Relaxed point defects in SrNiSi3 (I4mm)

Each is one defect in a periodic cell, named by the atoms that it adds and removes. Nearby atoms may have rearranged, and its site needn't be the most stable one. Unless it was free, the lattice is the bulk crystal's, which may come from another functional.

One Si vacancy (Ni10Si29Sr10), relaxed in r2SCAN:
49
Lattice="-8.3509 4.1755 0 -4.1755 -8.3509 0 -8.3509 -4.1755 9.7654" pbc="T T T"
Sr -4.18 -4.192 -0.001
Sr -8.338 -4.148 0.004
Si -6.286 -6.275 0.894
Si -10.435 -2.083 0.912
Si -6.246 -2.071 0.908
Si -2.106 -2.076 0.892
Si -6.241 2.062 0.894
Si -6.339 -8.357 2.36
Si -8.345 -6.274 2.398
Si -10.381 -4.176 2.381
Si -6.251 -4.184 2.408
Si -8.362 -2.099 2.416
Si -4.176 -2.057 2.395
Si -12.524 -2.034 2.384
Si -10.439 -0.006 2.416
Si -6.265 0.006 2.399
Si -8.351 2.026 2.373
Ni -12.534 -4.181 3.123
Ni -8.373 -8.34 3.436
Ni -8.329 -4.188 3.43
Ni -12.521 0.027 3.425
Ni -8.357 -0.02 3.43
Sr -14.577 -6.213 4.855
Sr -10.486 -6.227 4.857
Sr -14.566 -2.134 4.86
Sr -10.482 -2.137 4.867
Sr -6.263 -2.084 4.86
Si -12.547 -8.35 5.777
Si -8.352 -8.332 5.789
Si -8.35 -4.195 5.779
Si -12.511 0.002 5.775
Si -14.619 -8.349 7.307
Si -10.493 -8.349 7.3
Si -12.522 -6.439 7.302
Si -8.348 -6.271 7.305
Si -16.699 -6.217 7.303
Si -14.798 -4.185 7.308
Si -10.266 -4.175 7.296
Si -8.352 -2.126 7.296
Si -12.526 -1.896 7.306
Si -14.554 -0.001 7.296
Ni -18.79 -6.263 8.304
Ni -14.61 -6.263 8.311
Ni -10.44 -6.261 8.306
Ni -14.608 -2.091 8.307
Ni -10.442 -2.089 8.305
Sr -12.53 -4.176 9.617
Sr -16.675 -0.005 9.734
Sr -16.73 -4.179 9.763
